Relaxed surfaces of PdSnIn (F-43m)

Miller indices refer to the conventional cell with roughly a = 6.5 Å. A slab's termination, or an adsorbate's site, needn't be the most stable one. Unless it was free, the lattice is the bulk crystal's, which may come from another functional.

A (111) slab (4 In, 4 Pd and 4 Sn atoms), relaxed in r2SCAN with the first 6 atoms held:
12
Lattice="4.5428 0 0 -2.2714 3.9342 0 0 0 27.3221" pbc="T T F"
Sn 0 0 10.879
Pd 0 2.623 11.806
In 2.271 1.311 12.734
Sn 0 2.623 14.588
Pd 2.271 1.311 15.516
In 0 0 16.443
Sn 2.271 1.311 7.272
Pd 0 0 8.153
In 0 2.623 8.992
Sn 2.271 1.311 18.343
Pd 0 0 19.169
In 0 2.623 20.078

A (110) slab (7 In, 7 Pd and 7 Sn atoms), relaxed in r2SCAN:
21
Lattice="4.5428 0 0 0 6.4245 0 0 0 27.9683" pbc="T T F"
Sn 2.271 1.634 7.118
In 2.271 4.796 7.136
Pd 0 0.02 7.255
In 0 1.622 9.415
Sn 0 4.808 9.412
Pd 2.271 3.194 9.5
Pd 0 0.002 11.701
Sn 2.271 1.584 11.72
In 2.271 4.832 11.713
In 0 1.599 13.984
Pd 2.271 3.204 13.984
Sn 0 4.823 13.984
Sn 2.271 1.584 16.248
Pd 0 0.002 16.267
In 2.271 4.832 16.256
Pd 2.271 3.194 18.468
In 0 1.622 18.554
Sn 0 4.808 18.556
Pd 0 0.02 20.713
Sn 2.271 1.634 20.85
In 2.271 4.796 20.833

A (331) slab (10 In, 10 Pd and 10 Sn atoms), relaxed in r2SCAN with the first 12 atoms held:
30
Lattice="4.5428 0 0 2.2714 9.9008 0 0 0 28.3418" pbc="T T F"
Sn 2.271 2.605 11.592
Pd 4.543 1.042 11.96
In 4.543 9.38 12.329
Sn 4.543 6.253 13.065
Pd 2.271 4.69 13.434
In 4.543 3.127 13.802
Sn 0 0 14.539
Pd 4.543 8.337 14.908
In 2.271 6.774 15.276
Sn 2.271 3.648 16.013
Pd 4.543 2.084 16.382
In 2.271 0.521 16.75
Sn 2.271 1.479 7.258
Pd 2.271 9.891 7.695
In 4.543 8.265 7.899
Sn 4.543 5.246 8.571
Pd 2.271 3.657 8.993
In 4.543 2.129 9.368
Sn 2.271 8.821 10.139
Pd 4.543 7.271 10.558
In 2.271 5.71 10.798
Sn 4.543 7.3 17.526
Pd 2.271 5.739 17.796
In 4.543 4.217 18.199
Sn 4.543 1.018 19.003
Pd 4.543 9.371 19.305
In 2.271 7.797 19.82
Sn 2.271 4.803 20.455
Pd 4.543 3.221 20.662
In 2.271 1.671 21.046

A (100) slab (10 In, 10 Pd and 10 Sn atoms), relaxed in r2SCAN:
30
Lattice="6.4245 0 0 0 6.4245 0 0 0 30.4012" pbc="T T F"
Pd 0 0 7.616
Sn 1.662 1.672 8.749
Sn 4.762 4.753 8.749
In 4.734 1.698 8.778
In 1.69 4.726 8.778
Pd 3.212 0 10.399
Pd 0 3.212 10.431
In 1.607 1.598 11.951
Sn 4.815 1.602 11.998
Sn 1.609 4.822 11.998
In 4.818 4.827 11.951
Pd 0 0 13.605
Pd 3.212 3.212 13.592
Sn 1.61 1.606 15.201
In 4.815 1.606 15.201
In 1.609 4.818 15.201
Sn 4.814 4.818 15.201
Pd 3.212 0 16.809
Pd 0 3.212 16.796
Sn 4.815 1.61 18.403
Sn 1.609 4.814 18.403
In 1.607 1.615 18.451
In 4.818 4.81 18.451
Pd 0 0 19.971
Pd 3.212 3.212 20.003
In 4.734 1.514 21.623
In 1.69 4.91 21.623
Sn 1.662 1.541 21.652
Sn 4.762 4.884 21.652
Pd 0 3.212 22.785
